Relaxed point defects in Ta5N6 (P63/mcm)

Each is one defect in a periodic cell, named by the atoms that it adds and removes. Nearby atoms may have rearranged, and its site needn't be the most stable one. Unless it was free, the lattice is the bulk crystal's, which may come from another functional.

Ir in place of one Ta atom (IrN48Ta39), relaxed in r2SCAN:
88
Lattice="-10.3705 0 0 5.1852 -8.9811 0 0 0 10.4211" pbc="T T T"
Ta -2.719 -7.411 0
Ta 2.719 -7.411 0
Ir -5.185 -5.987 0
Ta 0 -6.022 0
Ta -5.185 -3.14 0
Ta 0 -2.994 0
Ta -7.748 -1.48 0
Ta -2.622 -1.48 0
N -1.794 -8.966 1.253
N 3.421 -8.97 1.255
N -4.3 -7.419 1.32
N 0.91 -7.436 1.253
N -6.868 -6.038 1.32
N -1.72 -6.024 1.255
N -4.388 -4.505 1.32
N 0.815 -4.491 1.258
N -6.886 -2.968 1.255
N -1.705 -2.951 1.258
N -4.302 -1.561 1.253
N 0.889 -1.539 1.258
Ta 1.678 -8.971 2.597
Ta -0.848 -7.533 2.597
Ta 4.342 -7.53 2.64
Ta -3.427 -5.946 2.64
Ta 1.729 -5.937 2.622
Ta -6.1 -4.486 2.64
Ta -0.914 -4.492 2.606
Ta -8.616 -3.036 2.606
Ta -3.414 -3.019 2.622
Ta -6.015 -1.458 2.597
Ta -0.841 -1.453 2.606
Ta -8.686 -0.025 2.622
N 0.874 -7.447 3.944
N -1.701 -6.028 3.949
N 0.816 -4.486 3.947
N -1.701 -2.954 3.947
N -6.892 -2.949 3.949
N -4.294 -1.524 3.944
N 0.884 -1.54 3.947
N -6.951 -0.01 3.944
N -1.778 -0.003 3.949
N -4.3 -7.473 3.953
N 3.456 -6.012 3.953
N -4.342 -4.478 3.953
Ta -2.607 -7.476 5.211
Ta 2.607 -7.476 5.211
Ta -5.185 -5.987 5.211
Ta 0 -5.999 5.211
Ta -5.185 -3.011 5.211
Ta 0 -2.994 5.211
Ta -7.768 -1.491 5.211
Ta -2.602 -1.491 5.211
N 4.3 -7.473 6.468
N -0.874 -7.447 6.477
N -3.456 -6.012 6.468
N 1.701 -6.028 6.472
N -6.029 -4.478 6.468
N -0.816 -4.486 6.474
N 1.701 -2.954 6.474
N -3.479 -2.949 6.472
N -6.077 -1.524 6.477
N -0.884 -1.54 6.474
N -8.593 -0.003 6.472
N -3.419 -0.01 6.477
Ta -1.678 -8.971 7.824
Ta -4.342 -7.53 7.781
Ta 0.848 -7.533 7.824
Ta -1.729 -5.937 7.799
Ta 3.427 -5.946 7.781
Ta -4.271 -4.486 7.781
Ta 0.914 -4.492 7.815
Ta -6.957 -3.019 7.799
Ta -1.754 -3.036 7.815
Ta -9.53 -1.453 7.815
Ta -4.355 -1.458 7.824
Ta -1.685 -0.025 7.799
N -6.07 -7.419 9.101
N -3.502 -6.038 9.101
N -5.983 -4.505 9.101
N -3.421 -8.97 9.166
N 1.794 -8.966 9.168
N -0.91 -7.436 9.168
N 1.72 -6.024 9.166
N -0.815 -4.491 9.163
N -3.484 -2.968 9.166
N 1.705 -2.951 9.163
N -6.069 -1.561 9.168
N -0.889 -1.539 9.163

Ir in place of one N atom (IrN47Ta40), relaxed in r2SCAN:
88
Lattice="-10.3705 0 0 5.1852 -8.9811 0 0 0 10.4211" pbc="T T T"
Ta 2.622 -7.469 0.005
Ta -5.173 -5.996 0.001
Ta -0.007 -5.999 0.033
Ta -5.192 -2.982 0.033
Ta 0.012 -2.985 0.001
Ta -2.563 -1.513 0.005
N -4.294 -7.451 1.248
N -9.479 -1.53 1.248
N 0.896 -7.446 1.273
N -6.892 -6.015 1.276
N -1.7 -6.028 1.267
N -4.355 -4.487 1.263
N 0.83 -4.494 1.263
N -6.886 -2.954 1.267
N -1.707 -2.966 1.276
N -4.29 -1.535 1.273
N -6.938 0 1.282
N -1.776 0 1.269
Ta -0.83 -7.523 2.61
Ta 4.343 -7.522 2.596
Ta -3.42 -5.94 2.582
Ta 1.758 -5.939 2.612
Ta -6.089 -4.496 2.605
Ta -0.903 -4.485 2.605
Ta -8.605 -3.041 2.582
Ta -3.427 -3.042 2.612
Ta -6.015 -1.458 2.61
Ta -0.843 -1.459 2.596
Ta -8.678 0 2.588
Ta -3.503 0 2.612
N -4.3 -7.407 3.886
N 0.883 -7.446 3.949
N -1.7 -6.023 3.938
N -4.358 -4.497 3.946
N 0.827 -4.484 3.946
N -6.885 -2.958 3.938
N 0.885 -1.574 3.886
N -4.302 -1.536 3.949
N -6.939 0 3.942
N -6.879 -6.023 3.96
N -1.693 -2.958 3.96
N -1.776 0 3.956
Ta 2.572 -7.457 5.193
Ta -5.114 -5.998 5.21
Ta -0.012 -5.984 5.22
Ta -5.198 -2.997 5.22
Ta 0.071 -2.983 5.21
Ta -2.613 -1.524 5.193
Ta -2.494 -7.504 5.285
Ta -7.679 -1.477 5.285
Ir -9.604 0 5.8
N -0.809 -7.44 6.503
N 4.242 -7.399 6.489
N -3.467 -5.986 6.501
N 1.718 -6.023 6.495
N -5.981 -4.498 6.491
N -0.795 -4.483 6.491
N -3.467 -2.958 6.495
N 1.718 -2.995 6.501
N -0.943 -1.582 6.489
N -5.994 -1.541 6.503
N -3.385 0 6.483
Ta 0.866 -7.526 7.837
Ta -6.94 -5.932 7.842
Ta -1.739 -5.939 7.825
Ta -4.258 -4.477 7.84
Ta 0.927 -4.504 7.84
Ta -6.924 -3.042 7.825
Ta -1.755 -3.049 7.842
Ta -4.319 -1.455 7.837
Ta -6.802 0 7.76
Ta -4.372 -7.474 7.886
Ta 0.813 -1.508 7.886
Ta -1.685 0 7.857
N -8.6 0 9.072
N 4.297 -7.459 9.18
N -0.879 -7.445 9.163
N -3.438 -5.983 9.186
N 1.716 -6.026 9.183
N -5.994 -4.48 9.177
N -0.809 -4.501 9.177
N -8.624 -2.998 9.186
N -3.469 -2.955 9.183
N -6.064 -1.536 9.163
N -0.888 -1.522 9.18
N -3.403 0 9.177
Ta -2.58 -7.529 10.386
Ta -7.765 -1.452 10.386
